Relaxed structures: P42/nmc ZrO2(101) on I-42d ZnSnSb2(101)

4 cells of ZrO2(101) on 2 of ZnSnSb2(101), with [10-1] along [010]; the film is strained by −0.6% and −2.0% in the plane and +2.2% along its normal. The learned potential PET-MAD placed the film on the substrate, for up to three pairs of terminations. DFT then relaxed up to 6 Å on each side of the interface, with the rest of the substrate held and the rest of the film rigid, and the same atoms of each slab alone.

The interface (112 O, 32 Sb, 16 Sn, 16 Zn and 56 Zr atoms), relaxed in r2SCAN+rVV10:
232
Lattice="6.2872 0 0 0 14.0958 0 0 0 57.6" pbc="T T F"
Sb 2.223 11.425 7.116
Sb 1.615 2.175 7.995
Sb 4.32 9.411 8.128
Zn 2.807 13.868 8.123
Zn 5.15 6.593 8.41
Sn 3.348 4.479 8.861
Sn 0.136 11.216 9.048
Sb 1.272 6.342 9.711
Sb 4.813 13.465 9.748
Sn 0.147 1.604 10.36
Sn 3.009 8.496 10.491
Sb 4.675 3.656 11.267
Sb 1.589 10.729 11.402
Zn 3.227 12.785 11.789
Zn 6.246 5.642 11.875
Sb 1.74 0.748 12.545
Sb 4.884 7.795 12.545
Zn 3.144 2.86 13.249
Zn 0 9.908 13.249
Sb 1.572 4.897 13.801
Sb 4.715 11.945 13.801
Sn 0 0.037 14.655
Sn 3.144 7.085 14.655
Sb 4.547 2.15 15.359
Sb 1.404 9.197 15.359
Sn 0 4.262 16.062
Sn 3.144 11.31 16.062
Sb 4.715 6.45 16.916
Sb 1.572 13.498 16.916
Zn 3.144 1.439 17.469
Zn 0 8.487 17.469
Sb 1.74 3.552 18.172
Sb 4.884 10.6 18.172
Zn 3.144 5.664 18.876
Zn 0 12.712 18.876
Sb 4.715 0.654 19.429
Sb 1.572 7.702 19.429
Sn 0 2.841 20.282
Sn 3.144 9.889 20.282
Sb 4.547 4.954 20.986
Sb 1.404 12.002 20.986
Sn 3.144 0.019 21.689
Sn 0 7.067 21.689
Sb 1.572 2.206 22.543
Sb 4.715 9.254 22.543
Zn 3.144 4.244 23.096
Zn 0 11.291 23.096
Sb 1.789 6.418 23.774
Sb 4.859 13.363 23.862
Zn 0.136 1.268 24.559
Zn 3.125 8.562 24.561
Sb 4.844 3.417 24.786
Sb 1.494 10.495 25.169
Sn 6.113 5.756 25.67
Sn 3.3 12.504 26.101
Sb 1.608 0.61 26.69
Sb 4.523 7.859 26.747
Sn 3.189 2.913 26.951
Sn 0.474 9.674 27.756
Sb 1.2 4.733 27.877
Sb 5.105 12.046 28.295
Zn 3.17 6.574 28.595
Zn 0.022 0.423 28.762
Sb 5.287 3.016 28.815
O 3.211 6.332 30.468
O 3.352 9.439 30.635
O 0.607 0.574 30.746
O 3.275 13.106 30.721
O 3.311 2.299 30.791
O 0.584 11.216 30.825
O 0.455 7.781 30.965
O 0.614 4.167 31.075
Zr 4.495 11.24 31.197
Zr 1.458 2.375 31.618
Zr 4.662 4.034 31.567
Zr 1.4 6.013 31.597
Zr 1.478 9.495 31.561
Zr 1.421 12.923 31.628
Zr 4.399 0.551 31.703
Zr 4.545 7.801 31.663
O 5.349 5.922 32.072
O 5.486 2.306 32.224
O 5.351 9.637 32.246
O 5.4 12.895 32.198
O 2.784 4.324 32.421
O 2.739 11.24 32.428
O 2.64 7.711 32.515
O 2.559 0.625 32.573
O 1.243 9.505 33.646
O 1.279 2.512 33.673
O 1.196 5.932 33.651
O 1.221 12.919 33.694
O 4.756 0.626 33.925
O 4.83 4.158 33.936
O 4.836 7.714 33.853
O 4.704 11.245 34.211
Zr 2.519 4.198 34.492
Zr 2.537 11.221 34.528
Zr 2.503 0.663 34.638
Zr 5.665 2.41 34.595
Zr 5.627 5.94 34.594
Zr 2.469 7.716 34.568
Zr 5.653 9.507 34.571
Zr 5.645 12.95 34.598
O 3.386 5.958 35.138
O 3.388 2.433 35.173
O 3.341 9.419 35.191
O 3.307 13.021 35.237
O 0.614 0.692 35.461
O 0.649 4.197 35.478
O 0.614 7.704 35.466
O 0.655 11.211 35.49
O 5.459 2.429 36.673
O 5.459 5.953 36.673
O 5.459 9.477 36.673
O 5.459 13.001 36.673
O 2.752 0.659 36.99
O 2.752 4.183 36.99
O 2.752 7.707 36.99
O 2.752 11.23 36.99
Zr 0.471 0.663 37.549
Zr 0.471 4.186 37.549
Zr 0.471 7.71 37.549
Zr 0.471 11.234 37.549
Zr 3.599 2.421 37.622
Zr 3.599 5.945 37.622
Zr 3.599 9.469 37.622
Zr 3.599 12.993 37.622
O 1.307 2.426 38.194
O 1.307 5.95 38.194
O 1.307 9.474 38.194
O 1.307 12.998 38.194
O 4.896 0.66 38.498
O 4.896 4.184 38.498
O 4.896 7.708 38.498
O 4.896 11.232 38.498
O 3.426 2.429 39.696
O 3.426 5.953 39.696
O 3.426 9.477 39.696
O 3.426 13.001 39.696
O 0.719 0.659 40.013
O 0.719 4.183 40.013
O 0.719 7.707 40.013
O 0.719 11.23 40.013
Zr 4.725 0.663 40.572
Zr 1.566 2.421 40.646
Zr 4.725 4.186 40.572
Zr 1.566 5.945 40.646
Zr 4.725 7.71 40.572
Zr 1.566 9.469 40.646
Zr 4.725 11.234 40.572
Zr 1.566 12.993 40.646
O 5.561 2.426 41.217
O 5.561 5.95 41.217
O 5.561 9.474 41.217
O 5.561 12.998 41.217
O 2.862 0.66 41.522
O 2.862 4.184 41.522
O 2.862 7.708 41.522
O 2.862 11.232 41.522
O 1.393 2.429 42.72
O 1.393 5.953 42.72
O 1.393 9.477 42.72
O 1.393 13.001 42.72
O 4.973 0.659 43.037
O 4.973 4.183 43.037
O 4.973 7.707 43.037
O 4.973 11.23 43.037
Zr 2.692 0.663 43.596
Zr 2.692 4.186 43.596
Zr 2.692 7.71 43.596
Zr 2.692 11.234 43.596
Zr 5.82 2.421 43.669
Zr 5.82 5.945 43.669
Zr 5.82 9.469 43.669
Zr 5.82 12.993 43.669
O 3.527 2.426 44.241
O 3.527 5.95 44.241
O 3.527 9.474 44.241
O 3.527 12.998 44.241
O 0.829 0.66 44.546
O 0.829 4.184 44.546
O 0.829 7.708 44.546
O 0.829 11.232 44.546
O 5.666 2.422 45.738
O 5.666 5.946 45.738
O 5.666 9.47 45.738
O 5.666 12.994 45.738
O 2.92 0.662 46.028
O 2.92 4.186 46.028
O 2.92 7.71 46.028
O 2.92 11.234 46.028
Zr 0.626 0.661 46.641
Zr 3.792 2.424 46.632
Zr 0.626 4.185 46.641
Zr 3.792 5.947 46.632
Zr 0.626 7.708 46.641
Zr 3.792 9.472 46.632
Zr 0.626 11.232 46.641
Zr 3.792 12.995 46.632
O 1.503 2.424 47.279
O 1.503 5.948 47.279
O 1.503 9.472 47.279
O 1.503 12.996 47.279
O 5.038 0.66 47.531
O 5.038 4.184 47.531
O 5.038 7.708 47.531
O 5.038 11.232 47.531
O 3.619 2.421 48.689
O 3.619 5.945 48.689
O 3.619 9.469 48.689
O 3.619 12.993 48.689
O 0.855 0.661 48.954
O 0.855 4.185 48.954
O 0.855 7.709 48.954
O 0.855 11.233 48.954
Zr 1.764 2.426 49.55
Zr 1.764 5.95 49.55
Zr 1.764 9.474 49.55
Zr 1.764 12.998 49.55
Zr 4.818 0.659 49.632
Zr 4.818 4.183 49.632
Zr 4.818 7.707 49.632
Zr 4.818 11.231 49.632
O 5.742 2.423 50.306
O 5.742 5.947 50.306
O 5.742 9.471 50.306
O 5.742 12.995 50.306
O 2.915 0.658 50.483
O 2.915 4.182 50.483
O 2.915 7.706 50.483
O 2.915 11.229 50.483

The strained slab of P42/nmc ZrO2(101) alone (112 O and 56 Zr atoms), relaxed in r2SCAN+rVV10:
168
Lattice="6.2872 0 0 0 14.0958 0 0 0 33.6" pbc="T T F"
O 3.38 2.422 6.935
O 3.38 5.946 6.935
O 3.38 9.469 6.935
O 3.38 12.993 6.935
O 0.55 0.663 7.105
O 0.55 4.187 7.104
O 0.551 7.711 7.105
O 0.549 11.235 7.105
Zr 1.48 2.426 7.778
Zr 1.479 5.95 7.779
Zr 1.479 9.474 7.778
Zr 1.48 12.998 7.779
Zr 4.537 0.668 7.861
Zr 4.537 4.192 7.861
Zr 4.535 7.716 7.861
Zr 4.538 11.24 7.861
O 5.448 2.427 8.457
O 5.449 5.95 8.457
O 5.448 9.474 8.457
O 5.448 12.998 8.458
O 2.665 0.66 8.709
O 2.665 4.184 8.708
O 2.665 7.709 8.709
O 2.665 11.232 8.708
O 1.261 2.424 9.881
O 1.261 5.947 9.881
O 1.261 9.472 9.881
O 1.261 12.995 9.881
O 4.775 0.664 10.129
O 4.775 4.188 10.129
O 4.775 7.712 10.129
O 4.775 11.236 10.128
Zr 2.503 0.663 10.771
Zr 5.667 2.426 10.768
Zr 2.503 4.187 10.771
Zr 5.667 5.95 10.768
Zr 2.503 7.711 10.772
Zr 5.667 9.474 10.768
Zr 2.503 11.235 10.771
Zr 5.667 12.998 10.768
O 3.371 2.424 11.388
O 3.371 5.948 11.389
O 3.371 9.472 11.388
O 3.371 12.996 11.388
O 0.619 0.664 11.664
O 0.619 4.188 11.664
O 0.619 7.712 11.664
O 0.619 11.236 11.664
O 5.458 2.43 12.864
O 5.458 5.954 12.864
O 5.458 9.478 12.864
O 5.458 13.002 12.864
O 2.751 0.66 13.181
O 2.751 4.184 13.181
O 2.751 7.708 13.181
O 2.751 11.232 13.181
Zr 0.47 0.664 13.74
Zr 0.47 4.188 13.74
Zr 0.47 7.712 13.74
Zr 0.47 11.236 13.74
Zr 3.598 2.423 13.813
Zr 3.598 5.947 13.813
Zr 3.598 9.47 13.813
Zr 3.598 12.994 13.813
O 1.306 2.428 14.385
O 1.306 5.952 14.385
O 1.306 9.476 14.385
O 1.306 13 14.385
O 4.895 0.662 14.69
O 4.895 4.186 14.69
O 4.895 7.709 14.69
O 4.895 11.233 14.69
O 3.425 2.43 15.887
O 3.425 5.954 15.887
O 3.425 9.478 15.887
O 3.425 13.002 15.887
O 0.718 0.66 16.204
O 0.718 4.184 16.204
O 0.718 7.708 16.204
O 0.718 11.232 16.204
Zr 4.724 0.664 16.764
Zr 1.565 2.423 16.837
Zr 4.724 4.188 16.764
Zr 1.565 5.947 16.837
Zr 4.724 7.712 16.764
Zr 1.565 9.47 16.837
Zr 4.724 11.236 16.764
Zr 1.565 12.994 16.837
O 5.56 2.428 17.408
O 5.56 5.952 17.408
O 5.56 9.476 17.408
O 5.56 13 17.408
O 2.861 0.662 17.713
O 2.861 4.186 17.713
O 2.861 7.709 17.713
O 2.861 11.233 17.713
O 1.392 2.43 18.911
O 1.392 5.954 18.911
O 1.392 9.478 18.911
O 1.392 13.002 18.911
O 4.972 0.66 19.228
O 4.972 4.184 19.228
O 4.972 7.708 19.228
O 4.972 11.232 19.228
Zr 2.691 0.664 19.787
Zr 2.691 4.188 19.787
Zr 2.691 7.712 19.787
Zr 2.691 11.236 19.787
Zr 5.819 2.423 19.86
Zr 5.819 5.947 19.86
Zr 5.819 9.47 19.86
Zr 5.819 12.994 19.86
O 3.526 2.428 20.432
O 3.526 5.952 20.432
O 3.526 9.476 20.432
O 3.526 13 20.432
O 0.828 0.662 20.737
O 0.828 4.186 20.737
O 0.828 7.709 20.737
O 0.828 11.233 20.737
O 5.665 2.424 21.929
O 5.665 5.948 21.929
O 5.665 9.472 21.929
O 5.665 12.995 21.929
O 2.919 0.663 22.219
O 2.919 4.187 22.219
O 2.919 7.711 22.219
O 2.919 11.235 22.219
Zr 0.625 0.662 22.832
Zr 3.791 2.425 22.823
Zr 0.625 4.186 22.832
Zr 3.791 5.949 22.823
Zr 0.625 7.71 22.832
Zr 3.791 9.473 22.823
Zr 0.625 11.234 22.832
Zr 3.791 12.997 22.823
O 1.502 2.425 23.47
O 1.502 5.949 23.47
O 1.502 9.473 23.47
O 1.502 12.997 23.47
O 5.037 0.662 23.722
O 5.037 4.186 23.722
O 5.037 7.71 23.722
O 5.037 11.234 23.722
O 3.618 2.422 24.88
O 3.618 5.946 24.88
O 3.618 9.47 24.88
O 3.618 12.994 24.88
O 0.854 0.662 25.145
O 0.854 4.186 25.145
O 0.854 7.71 25.145
O 0.854 11.234 25.145
Zr 1.763 2.427 25.741
Zr 1.763 5.951 25.741
Zr 1.763 9.475 25.741
Zr 1.763 12.999 25.741
Zr 4.817 0.66 25.823
Zr 4.817 4.184 25.823
Zr 4.817 7.708 25.823
Zr 4.817 11.232 25.823
O 5.741 2.425 26.497
O 5.741 5.949 26.497
O 5.741 9.473 26.497
O 5.741 12.996 26.497
O 2.914 0.659 26.674
O 2.914 4.183 26.674
O 2.914 7.707 26.674
O 2.914 11.231 26.674

The interface (112 O, 32 Sb, 16 Sn, 16 Zn and 56 Zr atoms), relaxed in r2SCAN+rVV10:
232
Lattice="6.2872 0 0 0 14.0958 0 0 0 57.6" pbc="T T F"
Sb 1.28 12.25 6.545
Zn 3.085 10.64 7.244
Sb 1.394 2.266 7.917
Zn 2.605 14.025 7.943
Sb 4.846 8.985 8.039
Sn 6.275 11.303 8.875
Sb 1.31 6.49 9.324
Sn 2.802 4.18 9.379
Sb 4.528 13.423 9.618
Sn 6.279 1.442 10.243
Sn 3.132 8.46 10.252
Sb 1.58 10.671 11.139
Sb 4.813 3.67 11.205
Zn 0.104 5.778 11.592
Zn 3.117 12.711 11.702
Sb 1.74 0.748 12.375
Sb 4.884 7.795 12.375
Zn 3.144 2.86 13.079
Zn 0 9.908 13.079
Sb 1.572 4.897 13.632
Sb 4.715 11.945 13.632
Sn 0 0.037 14.486
Sn 3.144 7.085 14.486
Sb 4.547 2.15 15.189
Sb 1.404 9.197 15.189
Sn 0 4.262 15.892
Sn 3.144 11.31 15.892
Sb 4.715 6.45 16.746
Sb 1.572 13.498 16.746
Zn 3.144 1.439 17.299
Zn 0 8.487 17.299
Sb 1.74 3.552 18.002
Sb 4.884 10.6 18.002
Zn 3.144 5.664 18.706
Zn 0 12.712 18.706
Sb 4.715 0.654 19.259
Sb 1.572 7.702 19.259
Sn 0 2.841 20.113
Sn 3.144 9.889 20.113
Sb 4.547 4.954 20.816
Sb 1.404 12.002 20.816
Sn 3.144 0.019 21.519
Sn 0 7.067 21.519
Sb 1.572 2.206 22.373
Sb 4.715 9.254 22.373
Zn 3.144 4.244 22.926
Zn 0 11.291 22.926
Sb 1.729 6.368 23.634
Sb 4.886 13.392 23.625
Zn 6.265 1.413 24.301
Zn 3.231 8.411 24.417
Sb 1.67 10.527 24.849
Sb 4.715 3.465 24.852
Sn 6.238 5.692 25.726
Sn 3.193 12.728 25.797
Sb 1.425 0.741 26.38
Sb 4.429 7.657 26.714
Sn 5.945 9.962 26.674
Sn 3.009 3.002 27.05
Sb 1.732 5.362 27.895
Zn 5.891 14.063 28.028
Sb 4.541 11.854 28.178
Sb 4.662 2.003 29.026
Zn 6.272 3.991 29.202
O 6.116 4.444 31.104
O 5.98 0.474 31.287
O 5.944 7.686 31.304
O 5.938 11.211 31.301
O 2.38 2.38 31.492
O 2.543 5.965 31.507
O 2.461 9.435 31.46
O 2.477 12.957 31.488
Zr 4.684 2.292 31.974
Zr 1.544 0.602 32.156
Zr 1.633 4.195 32.173
Zr 4.797 5.952 32.217
Zr 1.556 7.695 32.155
Zr 4.786 9.445 32.225
Zr 1.565 11.197 32.17
Zr 4.795 12.93 32.231
O 3.951 4.096 32.661
O 3.878 0.653 32.794
O 3.888 7.711 32.842
O 3.848 11.182 32.815
O 0.232 2.472 32.985
O 0.383 5.908 33.099
O 0.355 9.452 33.084
O 0.366 12.923 33.114
O 1.744 0.684 34.228
O 1.82 4.127 34.231
O 1.771 7.701 34.253
O 1.773 11.179 34.27
O 4.497 5.891 34.45
O 4.542 9.453 34.523
O 4.505 12.973 34.481
O 4.532 2.393 34.629
Zr 0.474 2.394 35.061
Zr 0.537 5.924 35.149
Zr 3.653 7.674 35.141
Zr 3.633 0.655 35.165
Zr 3.672 4.13 35.18
Zr 0.521 9.444 35.151
Zr 3.647 11.206 35.154
Zr 0.512 12.966 35.167
O 5.958 4.177 35.75
O 5.925 7.665 35.746
O 5.941 0.62 35.759
O 5.934 11.211 35.77
O 2.404 5.927 36.042
O 2.392 12.985 36.039
O 2.353 2.393 36.052
O 2.398 9.439 36.052
O 3.844 0.64 37.245
O 3.844 4.164 37.245
O 3.844 7.688 37.245
O 3.844 11.212 37.245
O 0.264 2.394 37.562
O 0.264 5.918 37.562
O 0.264 9.442 37.562
O 0.264 12.966 37.562
Zr 2.545 2.398 38.121
Zr 2.545 5.921 38.121
Zr 2.545 9.445 38.121
Zr 2.545 12.969 38.121
Zr 5.703 0.632 38.194
Zr 5.703 4.156 38.194
Zr 5.703 7.68 38.194
Zr 5.703 11.204 38.194
O 1.709 0.638 38.766
O 1.709 4.162 38.766
O 1.709 7.685 38.766
O 1.709 11.209 38.766
O 4.407 2.395 39.07
O 4.407 5.919 39.07
O 4.407 9.443 39.07
O 4.407 12.967 39.07
O 5.877 0.64 40.268
O 5.877 4.164 40.268
O 5.877 7.688 40.268
O 5.877 11.212 40.268
O 2.297 2.394 40.585
O 2.297 5.918 40.585
O 2.297 9.442 40.585
O 2.297 12.966 40.585
Zr 4.578 2.398 41.144
Zr 4.578 5.921 41.144
Zr 4.578 9.445 41.144
Zr 4.578 12.969 41.144
Zr 1.449 0.632 41.218
Zr 1.449 4.156 41.218
Zr 1.449 7.68 41.218
Zr 1.449 11.204 41.218
O 3.742 0.638 41.789
O 3.742 4.162 41.789
O 3.742 7.685 41.789
O 3.742 11.209 41.789
O 0.153 2.395 42.094
O 0.153 5.919 42.094
O 0.153 9.443 42.094
O 0.153 12.967 42.094
O 1.623 0.64 43.291
O 1.623 4.164 43.291
O 1.623 7.688 43.291
O 1.623 11.212 43.291
O 4.33 2.394 43.609
O 4.33 5.918 43.609
O 4.33 9.442 43.609
O 4.33 12.966 43.609
Zr 3.483 0.632 44.241
Zr 0.324 2.398 44.168
Zr 3.483 4.156 44.241
Zr 0.324 5.921 44.168
Zr 3.483 7.68 44.241
Zr 0.324 9.445 44.168
Zr 3.483 11.204 44.241
Zr 0.324 12.969 44.168
O 5.776 0.638 44.813
O 5.776 4.162 44.813
O 5.776 7.685 44.813
O 5.776 11.209 44.813
O 2.186 2.395 45.118
O 2.186 5.919 45.118
O 2.186 9.443 45.118
O 2.186 12.967 45.118
O 3.637 0.633 46.31
O 3.637 4.157 46.31
O 3.637 7.681 46.31
O 3.637 11.205 46.31
O 0.096 2.397 46.6
O 0.096 5.921 46.6
O 0.096 9.445 46.6
O 0.096 12.969 46.6
Zr 5.511 0.635 47.204
Zr 2.39 2.396 47.213
Zr 5.511 4.159 47.204
Zr 2.39 5.92 47.213
Zr 5.511 7.683 47.204
Zr 2.39 9.444 47.213
Zr 5.511 11.207 47.204
Zr 2.39 12.967 47.213
O 1.512 0.635 47.85
O 1.512 4.159 47.85
O 1.512 7.683 47.85
O 1.512 11.207 47.85
O 4.265 2.396 48.103
O 4.265 5.92 48.103
O 4.265 9.444 48.103
O 4.265 12.967 48.103
O 5.684 0.632 49.261
O 5.684 4.156 49.261
O 5.684 7.68 49.261
O 5.684 11.204 49.261
O 2.16 2.396 49.526
O 2.16 5.92 49.526
O 2.16 9.444 49.526
O 2.16 12.968 49.526
Zr 1.252 0.637 50.122
Zr 1.252 4.161 50.122
Zr 1.252 7.685 50.122
Zr 1.252 11.209 50.122
Zr 4.485 2.394 50.203
Zr 4.485 5.918 50.203
Zr 4.485 9.442 50.203
Zr 4.485 12.966 50.203
O 3.561 0.634 50.878
O 3.561 4.158 50.878
O 3.561 7.682 50.878
O 3.561 11.206 50.878
O 0.101 2.393 51.055
O 0.101 5.917 51.055
O 0.101 9.441 51.055
O 0.101 12.964 51.055
